Relaxed structures from a DFT study of an interstitial O2 molecule in amorphous In-Ga-Zn oxide (In:Ga:Zn = 1:1:4)

They can include metastable forms and reference structures, such as a clean host or a free molecule. Learned potentials proposed many of the starting structures, and made any amorphous part.

A periodic cell (Ga12In12O86Zn48, net moment 2 μB), relaxed in r2SCAN:
158
Lattice="12.4919 0 0 0 12.4919 0 0 0 12.4919" pbc="T T T"
Ga 2.542 2.091 0.054
Zn 0.614 7.028 0.087
O 2.804 4.648 0.194
Zn 5.431 10.866 0.245
O 1.974 0.341 0.263
O 9.607 6.056 0.328
O 5.677 0.3 0.417
Zn 3.838 6.376 0.385
In 7.433 6.353 0.364
O 5.381 7.491 0.372
O 6.435 4.557 0.479
O 11.338 0.868 0.77
O 8.556 2.193 0.843
O 11.212 3.833 0.845
O 9.659 9.106 0.951
O 8.449 11.838 1.05
O 12.373 3.703 1.224
Zn 11.622 9.697 1.373
Zn 2.787 11.356 1.362
Zn 0.452 0.293 1.581
Ga 7.375 3.378 1.564
O 3.262 2.427 1.764
O 0.876 10.845 1.819
Zn 4.949 1.216 1.95
In 9.689 0.81 2.008
Ga 3.049 4.238 1.964
O 0.279 6.727 2.012
Zn 10.149 5.326 2.09
Zn 5.553 8.34 2.113
O 5.701 10.277 2.101
O 7.343 7.399 2.163
O 3.812 5.937 2.362
Ga 8.914 8.337 2.462
Zn 7.468 11.123 2.525
O 6.075 2.608 2.638
O 8.374 4.504 2.647
O 3.621 12.441 2.769
O 9.817 6.924 3.132
O 10.747 11.843 3.089
O 0.735 1.491 3.168
In 1.948 6.667 3.197
O 1.772 4.428 3.279
O 11.639 9.189 3.281
O 2.218 8.744 3.429
Ga 0.85 9.93 3.452
Zn 0.151 3.326 3.587
Zn 11.625 7.244 3.587
O 8.427 9.741 3.564
Zn 4.945 11.332 3.628
Zn 2.661 1.431 3.7
O 11.037 4.362 3.68
Zn 7.696 5.996 3.7
O 9.089 1.704 3.821
O 6.644 12.331 3.82
O 5.101 8.248 4.04
Zn 12.124 0.175 4.115
Zn 9.265 3.562 4.178
Zn 4.782 6.331 4.166
Zn 10.216 10.36 4.156
Ga 5.774 3.284 4.338
O 6.093 5.059 4.481
O 3.982 2.871 4.697
Zn 6.849 8.951 4.696
Ga 7.732 0.901 4.823
O 0.705 11.085 4.834
Zn 3.47 8.909 4.928
O 2.975 6.308 5.006
O 7.739 7.348 5.02
Zn 2.5 4.249 5.158
O 3.977 10.822 5.26
O 6.943 2.443 5.512
O 11.767 6.954 5.52
O 0.487 3.674 5.586
O 2.311 1.049 5.704
O 9.12 4.776 5.789
O 11.729 0.663 5.903
In 11.246 4.902 5.928
Zn 2.26 11.612 5.885
O 8.745 0.038 6.133
O 10.445 9.965 6.081
O 6.819 10.175 6.133
Zn 3.954 1.802 6.375
Zn 0.672 1.901 6.372
Ga 10.99 8.23 6.632
O 2.547 8.473 6.56
Ga 5.297 11.015 6.574
In 7.951 6.414 6.747
Zn 11.915 11.216 6.66
Zn 8.566 10.692 6.779
O 5.247 0.345 6.857
Ga 10.17 0.931 6.891
Zn 8.116 3.358 6.948
Ga 2.811 6.646 6.903
O 2.835 4.689 7.028
O 10.099 2.72 7.192
O 9.618 7.444 7.538
O 1.206 11.23 7.541
O 6.888 4.824 7.678
Zn 4.866 4.6 7.884
O 4.417 6.605 7.857
O 11.954 4.959 8.034
O 4.537 2.607 8.134
Zn 1.315 4.182 8.096
O 12.053 8.599 8.13
O 4.567 10.178 8.059
Ga 5.976 1.364 8.247
In 1.59 9.229 8.219
O 10.918 12.302 8.197
O 7.656 1.973 8.303
O 0.641 2.203 8.335
O 7.085 7.59 8.423
Zn 5.252 8.348 8.361
Zn 11.332 3.124 8.634
O 1.744 6.994 8.663
O 8.375 10.426 8.696
Zn 0.678 0.223 8.787
Zn 3.915 11.679 8.962
In 12.142 6.724 9.227
In 8.904 8.464 9.333
O 5.638 0.021 9.557
O 2.65 0.411 9.568
Zn 3.008 2.445 9.558
In 7.082 5.768 9.625
Zn 9.88 11.604 9.611
O 2.379 4.356 9.736
In 3.384 6.302 9.896
Zn 7.195 11.4 9.934
O 5.166 5.112 10.138
In 8.509 2.419 10.175
O 8.643 4.545 10.221
O 10.322 7.171 10.229
O 4.411 8.219 10.165
O 1.562 9.896 10.219
O 10.614 2.678 10.356
O 12.479 12.087 10.585
O 8.594 0.229 10.661
O 10.092 10.007 10.751
Zn 12.112 10.084 10.839
O 7.591 7.359 11.02
Zn 10.214 5.257 11.079
Zn 1.996 11.749 11.096
Zn 5.212 0.98 11.171
O 6.685 2.3 11.155
O 12.293 5.705 11.175
O 3.915 2.374 11.345
Zn 5.979 8.491 11.257
Zn 2.958 8.989 11.312
In 11.835 1.412 11.388
Zn 1.294 4.494 11.366
Zn 5.402 3.753 11.505
O 6.865 10.232 11.508
O 1.028 2.603 11.629
O 2.414 7.177 11.762
Zn 10.352 7.831 12.08
Zn 8.805 10.455 12.22
O 3.538 10.583 12.232
O 12.15 8.725 12.276
Zn 7.586 0.764 12.39

A periodic cell (Ga12In12O86Zn48, net moment 2 μB), relaxed in HSE06:
158
Lattice="12.4919 0 0 0 12.4919 0 0 0 12.4919" pbc="T T T"
Ga 2.535 2.102 0.047
Zn 0.623 7.038 0.079
O 2.787 4.658 0.196
Zn 5.428 10.873 0.246
O 1.969 0.355 0.263
O 9.602 6.062 0.337
O 5.681 0.305 0.408
Zn 3.83 6.386 0.392
In 7.431 6.352 0.372
O 5.386 7.487 0.385
O 6.46 4.554 0.48
O 11.333 0.872 0.763
O 11.202 3.714 0.77
O 8.554 2.185 0.865
O 9.653 9.106 0.954
O 12.331 3.873 1.131
O 8.455 11.837 1.063
Zn 11.626 9.685 1.374
Zn 2.779 11.367 1.356
Zn 0.445 0.299 1.58
Ga 7.38 3.374 1.575
O 3.256 2.443 1.753
O 0.879 10.851 1.825
Zn 4.936 1.231 1.929
In 9.693 0.803 2.009
Ga 3.024 4.247 1.959
O 0.306 6.757 2.02
Zn 10.1 5.355 2.124
Zn 5.561 8.35 2.118
O 5.696 10.285 2.101
O 7.347 7.393 2.163
O 3.792 5.938 2.361
Ga 8.909 8.341 2.46
Zn 7.463 11.123 2.535
O 6.073 2.606 2.633
O 8.363 4.497 2.668
O 3.623 12.453 2.761
O 10.749 11.857 3.098
O 0.725 1.494 3.17
In 1.957 6.676 3.202
O 9.812 6.955 3.161
O 1.762 4.436 3.28
O 11.644 9.199 3.278
O 2.207 8.745 3.446
Ga 0.85 9.938 3.451
Zn 0.157 3.324 3.622
Zn 11.626 7.257 3.581
O 8.425 9.735 3.564
Zn 4.946 11.354 3.629
Zn 2.654 1.43 3.698
O 11.04 4.361 3.675
Zn 7.663 5.992 3.706
O 9.093 1.699 3.813
O 6.65 12.33 3.833
O 5.101 8.247 4.042
Zn 12.126 0.176 4.131
Zn 10.217 10.36 4.149
Zn 9.283 3.556 4.183
Zn 4.768 6.334 4.168
Ga 5.77 3.274 4.331
O 6.064 5.046 4.462
O 3.982 2.867 4.697
Zn 6.857 8.937 4.71
Ga 7.743 0.904 4.82
O 0.706 11.084 4.833
Zn 3.468 8.914 4.931
O 2.962 6.315 5.009
O 7.7 7.316 5.046
Zn 2.503 4.257 5.156
O 3.98 10.824 5.26
O 6.946 2.442 5.501
O 11.769 6.956 5.519
O 0.487 3.687 5.615
O 2.309 1.05 5.704
O 9.149 4.772 5.808
O 11.729 0.662 5.917
In 11.259 4.919 5.922
Zn 2.254 11.614 5.884
O 8.745 0.04 6.133
O 10.453 9.958 6.077
O 6.822 10.181 6.127
Zn 3.959 1.793 6.368
Zn 0.67 1.902 6.379
Ga 10.994 8.23 6.628
O 2.565 8.471 6.579
Ga 5.3 11.008 6.569
Zn 11.913 11.218 6.669
In 7.976 6.4 6.76
Zn 8.565 10.695 6.784
O 5.234 0.332 6.875
Ga 10.169 0.917 6.9
Ga 2.818 6.646 6.91
Zn 8.118 3.349 6.954
O 2.841 4.698 7.024
O 10.086 2.695 7.206
O 9.616 7.459 7.529
O 1.208 11.215 7.542
O 6.899 4.829 7.679
Zn 4.874 4.601 7.882
O 4.418 6.601 7.864
O 11.949 4.961 8.037
O 4.541 2.605 8.13
Zn 1.315 4.189 8.083
O 12.062 8.573 8.125
O 4.592 10.175 8.058
Ga 5.97 1.36 8.248
In 1.579 9.216 8.213
O 10.903 12.276 8.193
O 7.642 1.971 8.311
O 0.651 2.2 8.339
O 7.102 7.57 8.437
Zn 5.263 8.338 8.364
Zn 11.333 3.114 8.628
O 1.746 6.986 8.663
O 8.367 10.407 8.7
Zn 0.706 0.215 8.791
Zn 3.94 11.681 8.957
In 12.148 6.713 9.225
In 8.904 8.457 9.319
O 5.643 0.029 9.563
O 2.664 0.402 9.571
Zn 3.024 2.449 9.553
In 7.088 5.755 9.625
Zn 9.86 11.596 9.612
O 2.388 4.361 9.722
In 3.39 6.305 9.885
Zn 7.187 11.386 9.943
O 5.174 5.122 10.141
In 8.51 2.407 10.165
O 8.649 4.531 10.198
O 10.324 7.185 10.215
O 4.423 8.208 10.166
O 1.564 9.887 10.2
O 10.606 2.608 10.333
O 0.001 12.088 10.586
O 8.576 0.217 10.663
O 10.091 10.004 10.753
Zn 12.115 10.083 10.832
O 7.593 7.326 11.028
Zn 10.177 5.302 11.071
Zn 2.007 11.75 11.098
Zn 5.223 1.002 11.171
O 6.701 2.31 11.155
O 12.294 5.718 11.162
O 3.912 2.382 11.346
Zn 1.301 4.497 11.34
Zn 5.99 8.466 11.264
Zn 2.965 8.992 11.289
In 11.846 1.399 11.386
Zn 5.419 3.759 11.502
O 6.857 10.218 11.514
O 1.008 2.613 11.655
O 2.426 7.177 11.748
Zn 10.345 7.848 12.07
Zn 8.797 10.456 12.224
O 3.532 10.589 12.226
O 12.147 8.728 12.273
Zn 7.596 0.764 12.399

A periodic cell (Ga12In12O86Zn48, charge -1, net moment 1 μB), relaxed in r2SCAN:
158
Lattice="12.4919 0 0 0 12.4919 0 0 0 12.4919" pbc="T T T"
Ga 2.539 2.083 0.086
Zn 0.594 7.077 0.104
O 2.854 4.651 0.194
O 1.982 0.332 0.289
O 9.54 6.189 0.348
Zn 5.416 10.851 0.264
O 5.639 0.292 0.415
Zn 3.829 6.389 0.41
In 7.403 6.372 0.388
O 5.371 7.499 0.398
O 6.435 4.551 0.476
O 11.283 0.633 0.741
O 8.519 2.155 0.845
O 9.645 9.154 0.978
O 11.27 3.833 1.14
O 8.405 11.828 1.083
Zn 11.58 9.766 1.405
Zn 2.781 11.339 1.383
Zn 0.446 0.285 1.576
Ga 7.38 3.377 1.566
O 3.268 2.425 1.791
O 0.877 10.838 1.858
In 9.675 0.79 2.017
Zn 4.953 1.205 1.968
Ga 3.043 4.238 1.97
Zn 10.205 5.293 2.031
O 0.278 6.749 2.026
Zn 5.542 8.335 2.147
O 5.676 10.27 2.125
O 7.325 7.405 2.197
O 3.807 5.932 2.388
Ga 8.922 8.314 2.458
O 6.073 2.608 2.64
O 8.4 4.494 2.63
Zn 7.456 11.09 2.558
O 3.617 12.435 2.782
O 9.81 6.883 3.12
O 10.718 11.821 3.129
O 0.717 1.476 3.157
In 1.935 6.651 3.215
O 1.738 4.418 3.254
O 11.624 9.17 3.302
O 2.219 8.727 3.449
Ga 0.839 9.897 3.472
Zn 0.128 3.305 3.559
Zn 11.606 7.218 3.6
O 8.418 9.708 3.58
Zn 2.649 1.429 3.695
Zn 7.756 5.983 3.715
Zn 4.929 11.324 3.653
O 9.067 1.698 3.816
O 11.05 4.344 3.8
O 6.625 12.324 3.828
Zn 12.126 0.144 4.117
O 5.091 8.233 4.074
Zn 9.273 3.556 4.174
Zn 4.78 6.313 4.188
Zn 10.198 10.331 4.183
Ga 5.77 3.287 4.339
O 6.112 5.056 4.473
O 3.975 2.884 4.703
Zn 6.85 8.928 4.714
Ga 7.721 0.892 4.826
O 0.698 11.051 4.857
O 2.961 6.284 5.024
O 7.745 7.334 5.041
Zn 3.461 8.894 4.953
Zn 2.475 4.236 5.172
O 3.967 10.805 5.281
O 6.922 2.427 5.515
O 11.761 6.929 5.533
O 0.541 3.661 5.62
O 2.324 1.024 5.686
O 9.087 4.779 5.795
O 11.749 0.636 5.909
In 11.243 4.859 5.934
Zn 2.247 11.594 5.909
O 8.745 0.016 6.118
O 10.431 9.933 6.099
O 6.815 10.17 6.137
Zn 3.954 1.797 6.371
Zn 0.69 1.88 6.368
Ga 10.979 8.199 6.642
O 2.528 8.463 6.577
Ga 5.294 11.004 6.588
Zn 11.911 11.184 6.673
O 5.246 0.335 6.847
In 7.937 6.389 6.764
Zn 8.566 10.678 6.795
Ga 10.175 0.907 6.873
Zn 8.113 3.34 6.934
Ga 2.802 6.635 6.924
O 10.111 2.711 7.079
O 2.853 4.681 7.056
O 9.608 7.419 7.554
O 1.199 11.224 7.568
O 6.875 4.792 7.702
Zn 4.854 4.593 7.908
O 4.41 6.606 7.867
O 11.94 4.935 8.047
O 4.523 2.587 8.141
Zn 1.313 4.172 8.098
O 12.04 8.575 8.138
O 4.573 10.168 8.077
Ga 5.962 1.347 8.247
In 1.566 9.214 8.242
O 10.885 12.24 8.168
O 7.649 1.94 8.281
O 0.668 2.189 8.329
O 7.075 7.559 8.429
Zn 5.25 8.329 8.377
Zn 11.325 3.092 8.567
O 1.731 6.978 8.674
O 8.347 10.4 8.705
Zn 0.625 0.226 8.821
Zn 3.879 11.657 8.971
In 12.113 6.705 9.249
In 8.888 8.444 9.341
O 5.608 0.005 9.552
O 2.637 0.407 9.581
Zn 2.987 2.436 9.558
In 7.101 5.722 9.648
Zn 9.847 11.637 9.63
O 2.348 4.34 9.765
In 3.362 6.289 9.917
Zn 7.143 11.35 9.932
O 10.542 2.274 10.066
O 5.154 5.102 10.137
In 8.471 2.376 10.168
O 8.684 4.501 10.222
O 10.298 7.163 10.249
O 4.381 8.213 10.172
O 1.545 9.911 10.232
O 12.461 12.146 10.623
O 8.502 0.16 10.691
O 10.073 10.018 10.763
Zn 12.092 10.158 10.884
O 7.544 7.337 11.015
O 6.644 2.301 11.134
Zn 1.957 11.772 11.109
Zn 5.184 0.97 11.164
Zn 10.184 5.246 11.223
O 12.34 5.779 11.193
Zn 5.949 8.475 11.26
Zn 2.935 8.997 11.322
O 3.889 2.363 11.353
Zn 1.28 4.512 11.423
In 11.776 1.516 11.488
Zn 5.365 3.752 11.522
O 6.834 10.207 11.526
O 0.999 2.645 11.774
O 2.411 7.191 11.791
Zn 10.341 7.894 12.075
Zn 8.787 10.489 12.221
O 12.137 8.786 12.308
O 3.527 10.572 12.253
Zn 7.543 0.74 12.405
O 10.917 3.582 12.383

A periodic cell (Ga12In12O86Zn48, charge -1, net moment 1 μB), relaxed in HSE06:
158
Lattice="12.4919 0 0 0 12.4919 0 0 0 12.4919" pbc="T T T"
Ga 2.532 2.095 0.08
Zn 0.607 7.078 0.095
O 2.827 4.661 0.201
O 1.976 0.348 0.295
O 9.523 6.194 0.339
Zn 5.412 10.86 0.268
O 5.647 0.297 0.41
Zn 3.82 6.397 0.416
In 7.394 6.37 0.384
O 5.372 7.496 0.406
O 6.453 4.549 0.48
O 11.282 0.674 0.746
O 8.514 2.147 0.868
O 9.644 9.143 0.973
O 11.26 3.845 1.126
O 8.414 11.824 1.092
Zn 11.591 9.728 1.399
Zn 2.77 11.351 1.379
Zn 0.435 0.29 1.578
Ga 7.382 3.373 1.577
O 3.258 2.441 1.78
Zn 4.938 1.223 1.944
O 0.876 10.842 1.861
In 9.674 0.785 2.019
Ga 3.02 4.248 1.967
Zn 10.178 5.295 2.026
O 0.308 6.77 2.034
O 5.675 10.275 2.126
O 7.328 7.395 2.188
Zn 5.551 8.342 2.151
O 3.79 5.935 2.387
Ga 8.919 8.304 2.446
O 6.069 2.607 2.638
O 8.399 4.484 2.644
Zn 7.456 11.085 2.564
O 3.622 12.448 2.776
O 9.813 6.887 3.112
O 10.716 11.838 3.139
O 0.71 1.477 3.166
In 1.947 6.663 3.221
O 1.738 4.43 3.263
O 11.629 9.174 3.296
O 2.208 8.732 3.466
Ga 0.836 9.905 3.472
Zn 0.134 3.315 3.568
Zn 11.603 7.221 3.591
O 8.423 9.692 3.571
Zn 2.641 1.426 3.697
Zn 7.732 5.977 3.706
Zn 4.933 11.346 3.651
O 9.073 1.695 3.813
O 11.055 4.35 3.811
O 6.64 12.315 3.842
Zn 12.123 0.148 4.134
O 5.095 8.231 4.077
Zn 9.289 3.554 4.179
Zn 4.771 6.315 4.189
Zn 10.2 10.329 4.17
Ga 5.766 3.278 4.333
O 6.092 5.045 4.451
O 3.976 2.88 4.708
Zn 6.863 8.912 4.724
Ga 7.732 0.894 4.824
O 0.697 11.052 4.855
O 2.955 6.295 5.028
Zn 3.462 8.899 4.956
O 7.726 7.303 5.052
Zn 2.475 4.243 5.175
O 3.972 10.809 5.28
O 6.924 2.425 5.504
O 11.756 6.934 5.529
O 0.536 3.667 5.63
O 2.322 1.024 5.692
O 9.113 4.772 5.82
O 11.747 0.634 5.926
In 11.256 4.877 5.929
Zn 2.241 11.594 5.907
O 8.741 0.017 6.122
O 10.439 9.93 6.092
O 6.818 10.17 6.131
Zn 3.959 1.788 6.367
Zn 0.687 1.882 6.369
Ga 10.98 8.201 6.638
O 2.546 8.464 6.597
Ga 5.298 10.998 6.582
Zn 11.907 11.188 6.683
In 7.959 6.376 6.768
Zn 8.564 10.68 6.802
O 5.235 0.324 6.864
Ga 10.171 0.893 6.882
Zn 8.109 3.334 6.938
Ga 2.805 6.636 6.931
O 10.095 2.686 7.1
O 2.85 4.691 7.054
O 9.601 7.437 7.54
O 1.198 11.21 7.57
O 6.879 4.801 7.696
Zn 4.855 4.592 7.911
O 4.406 6.6 7.876
O 11.935 4.937 8.045
O 4.523 2.584 8.141
Zn 1.31 4.179 8.096
O 12.046 8.55 8.131
O 4.596 10.168 8.074
In 1.553 9.204 8.236
O 10.867 12.223 8.17
Ga 5.954 1.343 8.251
O 7.632 1.945 8.29
O 0.669 2.188 8.328
O 7.087 7.542 8.432
Zn 5.255 8.321 8.378
Zn 11.323 3.078 8.562
O 1.73 6.975 8.673
O 8.342 10.38 8.712
Zn 0.654 0.22 8.829
Zn 3.904 11.659 8.971
In 12.115 6.696 9.246
In 8.885 8.432 9.325
O 5.615 0.011 9.561
O 2.649 0.398 9.587
Zn 2.996 2.441 9.565
In 7.096 5.719 9.64
Zn 9.835 11.622 9.634
O 2.355 4.35 9.757
In 3.363 6.294 9.909
Zn 7.143 11.343 9.944
O 10.539 2.286 10.085
O 5.158 5.112 10.14
In 8.472 2.373 10.156
O 8.667 4.495 10.207
O 10.293 7.161 10.226
O 4.389 8.206 10.169
O 1.546 9.908 10.213
O 12.467 12.152 10.629
O 8.498 0.161 10.687
O 10.073 10.011 10.766
Zn 12.095 10.156 10.875
O 7.538 7.314 11.013
O 6.662 2.305 11.136
Zn 1.961 11.779 11.116
Zn 5.196 0.988 11.167
Zn 10.152 5.255 11.213
O 12.345 5.792 11.178
Zn 5.954 8.459 11.266
Zn 2.94 9.003 11.301
O 3.892 2.371 11.359
Zn 1.277 4.51 11.406
In 11.778 1.516 11.484
Zn 5.388 3.756 11.515
O 6.827 10.2 11.532
O 0.998 2.64 11.752
O 2.425 7.193 11.778
Zn 10.334 7.898 12.052
Zn 8.78 10.478 12.228
O 12.136 8.777 12.296
O 3.52 10.58 12.251
Zn 7.557 0.738 12.41
O 10.932 3.604 12.386

A periodic cell (Ga12In12O86Zn48, charge -2), relaxed in r2SCAN:
158
Lattice="12.4919 0 0 0 12.4919 0 0 0 12.4919" pbc="T T T"
Ga 2.443 1.937 0.015
O 3.555 4.642 0.011
Zn 0.615 6.767 0.071
O 1.881 0.212 0.291
O 9.667 6.007 0.263
Zn 5.416 10.869 0.277
O 5.635 0.312 0.412
O 6.563 4.614 0.424
In 7.538 6.396 0.368
Zn 3.985 6.483 0.377
O 5.47 7.622 0.415
O 11.303 0.869 0.838
O 8.563 2.17 0.808
O 0.993 4.78 0.759
O 9.734 9.02 0.957
O 8.436 11.824 1.096
O 12.2 4.203 1.281
Zn 2.777 11.306 1.414
Ga 7.432 3.419 1.518
Zn 11.893 9.13 1.46
Zn 0.354 0.132 1.628
O 3.082 2.495 1.682
Ga 2.788 4.367 1.694
Zn 4.837 1.349 1.846
O 0.891 10.734 1.865
Zn 10.464 5.268 1.958
In 9.647 0.83 2.053
O 0.207 7.144 2.078
O 7.395 7.413 2.18
Zn 5.621 8.394 2.166
O 5.687 10.331 2.153
O 3.614 6.076 2.295
Ga 8.989 8.307 2.483
O 6.093 2.616 2.558
O 8.53 4.489 2.567
Zn 7.466 11.117 2.585
O 3.611 0.027 2.742
O 0.718 1.498 3.113
Zn 0.137 3.385 3.085
O 9.88 6.832 3.052
In 1.856 6.724 3.25
O 10.724 11.967 3.217
O 1.779 4.464 3.316
O 11.591 9.229 3.415
Zn 7.803 5.959 3.641
O 2.185 8.792 3.563
O 8.455 9.715 3.566
Ga 0.813 9.967 3.559
Zn 4.932 11.452 3.644
Zn 2.625 1.521 3.663
O 9.036 1.748 3.841
Zn 11.559 7.27 3.764
O 11.119 4.301 3.851
O 6.675 12.313 3.901
Zn 4.717 6.305 4.024
O 5.133 8.23 4.069
Zn 12.122 0.314 4.183
Zn 9.302 3.603 4.166
Zn 10.191 10.435 4.171
Ga 5.772 3.302 4.258
O 6.096 5.082 4.276
O 3.997 2.861 4.656
Zn 6.892 8.899 4.724
Ga 7.715 0.946 4.876
O 0.682 11.178 4.88
O 2.976 6.346 5.013
O 7.828 7.31 4.985
Zn 3.522 8.919 4.958
Zn 2.513 4.264 5.147
O 3.992 10.85 5.273
O 6.898 2.494 5.506
O 11.759 6.949 5.634
O 2.324 1.059 5.692
O 9.117 4.767 5.82
O 0.657 3.784 5.933
Zn 2.272 11.629 5.924
O 11.739 0.723 5.985
In 11.276 4.829 5.967
O 10.429 10.01 6.108
O 6.848 10.152 6.137
O 8.736 0.085 6.186
Zn 3.986 1.808 6.338
Zn 0.722 1.918 6.426
O 2.596 8.505 6.599
Ga 5.335 11.021 6.573
In 7.941 6.409 6.744
Ga 10.958 8.274 6.667
Zn 11.915 11.242 6.662
O 5.31 0.351 6.814
Zn 8.57 10.723 6.809
Ga 2.872 6.665 6.91
Ga 10.166 0.96 6.956
Zn 8.1 3.377 6.972
O 2.986 4.707 7.027
O 10.097 2.74 7.267
O 9.554 7.522 7.523
O 6.844 4.834 7.649
O 1.192 11.206 7.557
Zn 1.302 4.243 7.931
Zn 4.833 4.564 7.928
O 4.423 6.65 7.912
O 4.462 2.538 8.142
O 11.877 4.965 8.074
O 4.624 10.193 8.072
O 12.035 8.64 8.151
In 1.585 9.211 8.244
O 10.894 12.292 8.233
Ga 5.934 1.363 8.257
O 7.606 2.003 8.33
O 0.665 2.143 8.423
O 7.054 7.587 8.418
Zn 5.221 8.355 8.403
O 1.727 6.985 8.647
Zn 11.369 3.124 8.703
O 8.356 10.455 8.726
Zn 0.608 0.17 8.833
Zn 3.905 11.636 9.001
In 12.099 6.744 9.19
In 8.836 8.477 9.34
Zn 2.808 2.378 9.524
O 5.628 0.01 9.559
O 2.582 0.291 9.576
In 7.01 5.763 9.624
O 2.245 4.335 9.689
Zn 9.869 11.615 9.674
In 3.33 6.233 9.942
Zn 7.191 11.418 9.984
O 8.614 4.563 10.131
O 5.117 5.035 10.051
In 8.419 2.459 10.225
O 10.261 7.203 10.169
O 4.392 8.205 10.216
O 1.545 9.862 10.251
O 10.552 2.674 10.39
O 12.378 12.034 10.627
O 8.56 0.274 10.69
O 10.067 10.019 10.798
Zn 12.076 10.028 10.882
Zn 10.191 5.222 10.996
O 12.174 5.654 11.017
O 7.564 7.367 10.999
Zn 5.203 1.019 11.149
Zn 1.932 11.681 11.112
O 6.589 2.389 11.216
Zn 1.057 4.324 11.233
O 3.767 2.228 11.271
Zn 5.981 8.537 11.256
In 11.716 1.371 11.44
Zn 2.918 8.934 11.364
O 0.984 2.445 11.517
Zn 5.175 3.823 11.649
O 6.885 10.257 11.557
O 2.413 7.103 11.774
Zn 10.358 7.775 12.027
O 12.205 8.54 12.167
Zn 8.857 10.417 12.319
O 3.535 10.512 12.297
Zn 7.542 0.746 12.425

A periodic cell (Ga12In12O86Zn48, charge -2), relaxed in HSE06:
158
Lattice="12.4919 0 0 0 12.4919 0 0 0 12.4919" pbc="T T T"
Ga 2.441 1.945 0.011
O 3.565 4.642 0.023
Zn 0.622 6.781 0.068
O 1.874 0.225 0.29
O 9.656 6.025 0.26
Zn 5.412 10.879 0.28
O 5.638 0.32 0.405
O 6.583 4.614 0.432
In 7.532 6.395 0.368
Zn 3.977 6.488 0.381
O 5.473 7.616 0.422
O 11.294 0.862 0.825
O 8.564 2.165 0.828
O 0.979 4.79 0.768
O 9.728 9.023 0.957
O 8.438 11.825 1.108
O 12.224 4.225 1.282
Zn 2.766 11.316 1.407
Ga 7.439 3.417 1.528
Zn 11.89 9.139 1.459
Zn 0.35 0.147 1.627
O 3.075 2.502 1.674
Ga 2.785 4.372 1.692
Zn 4.834 1.358 1.837
O 0.89 10.743 1.873
In 9.651 0.823 2.049
Zn 10.446 5.272 1.956
O 0.23 7.151 2.093
O 7.397 7.406 2.173
Zn 5.628 8.4 2.168
O 5.684 10.335 2.152
O 3.608 6.083 2.295
Ga 8.986 8.301 2.474
O 6.094 2.617 2.558
O 8.536 4.483 2.577
Zn 7.463 11.112 2.593
O 3.614 0.033 2.737
O 9.88 6.84 3.047
O 0.706 1.5 3.12
Zn 0.147 3.401 3.086
In 1.872 6.732 3.249
O 10.722 11.974 3.218
O 1.79 4.473 3.314
O 11.595 9.233 3.41
Zn 7.783 5.955 3.633
O 2.173 8.793 3.58
O 8.456 9.701 3.561
Ga 0.81 9.97 3.558
Zn 4.935 11.463 3.644
Zn 2.617 1.516 3.661
O 9.046 1.742 3.833
Zn 11.556 7.279 3.754
O 11.127 4.307 3.858
O 6.682 12.314 3.907
Zn 4.711 6.308 4.029
O 5.135 8.229 4.071
Zn 12.115 0.312 4.194
Zn 9.32 3.598 4.169
Zn 10.191 10.43 4.161
Ga 5.771 3.295 4.255
O 6.082 5.072 4.26
O 4 2.861 4.662
Zn 6.9 8.883 4.737
Ga 7.729 0.947 4.867
O 0.678 11.175 4.878
O 2.969 6.353 5.017
O 7.81 7.282 4.998
Zn 3.519 8.92 4.962
Zn 2.51 4.271 5.151
O 3.994 10.851 5.273
O 6.906 2.49 5.493
O 11.749 6.953 5.626
O 2.32 1.06 5.692
O 9.143 4.759 5.837
O 0.65 3.791 5.933
Zn 2.264 11.631 5.919
O 11.738 0.721 5.996
In 11.289 4.848 5.958
O 10.432 10.002 6.103
O 6.848 10.157 6.13
O 8.736 0.084 6.183
Zn 3.987 1.8 6.333
Zn 0.718 1.924 6.426
O 2.609 8.503 6.619
Ga 5.335 11.014 6.569
In 7.962 6.392 6.748
Ga 10.955 8.272 6.663
Zn 11.912 11.241 6.667
O 5.293 0.339 6.833
Zn 8.567 10.723 6.815
Ga 2.873 6.665 6.916
Ga 10.165 0.944 6.961
Zn 8.1 3.367 6.976
O 2.978 4.716 7.029
O 10.079 2.712 7.281
O 9.547 7.53 7.512
O 6.854 4.838 7.647
O 1.191 11.191 7.556
Zn 1.299 4.248 7.936
Zn 4.833 4.567 7.934
O 4.417 6.643 7.919
O 4.462 2.539 8.138
O 11.872 4.966 8.069
O 12.039 8.613 8.14
O 4.643 10.191 8.07
In 1.57 9.2 8.238
O 10.883 12.269 8.228
Ga 5.925 1.362 8.259
O 7.588 2.005 8.341
O 0.67 2.145 8.42
O 7.063 7.566 8.423
Zn 5.225 8.344 8.406
O 1.723 6.982 8.648
Zn 11.361 3.114 8.694
O 8.351 10.434 8.733
Zn 0.625 0.165 8.835
Zn 3.929 11.641 8.998
In 12.102 6.734 9.184
In 8.829 8.463 9.325
Zn 2.815 2.382 9.524
O 5.632 0.02 9.567
O 2.589 0.282 9.574
In 7.016 5.75 9.62
O 2.248 4.346 9.694
Zn 9.855 11.609 9.675
In 3.332 6.237 9.932
Zn 7.184 11.408 9.991
O 8.615 4.553 10.122
O 5.122 5.05 10.053
In 8.418 2.452 10.217
O 10.263 7.216 10.152
O 4.399 8.196 10.216
O 1.543 9.857 10.234
O 10.544 2.623 10.375
O 12.386 12.046 10.627
O 8.544 0.267 10.687
O 10.071 10.022 10.804
Zn 12.078 10.034 10.881
Zn 10.17 5.256 10.994
O 12.168 5.665 11.008
O 7.565 7.342 10.999
Zn 1.937 11.685 11.11
Zn 5.215 1.043 11.151
O 6.605 2.4 11.221
Zn 1.056 4.336 11.235
O 3.761 2.229 11.271
Zn 5.989 8.517 11.263
Zn 2.923 8.937 11.342
In 11.728 1.372 11.443
O 0.975 2.458 11.534
O 6.875 10.248 11.56
Zn 5.184 3.838 11.651
O 2.422 7.1 11.762
Zn 10.352 7.797 12.012
O 12.202 8.546 12.172
Zn 8.85 10.421 12.32
O 3.528 10.518 12.292
Zn 7.551 0.75 12.432
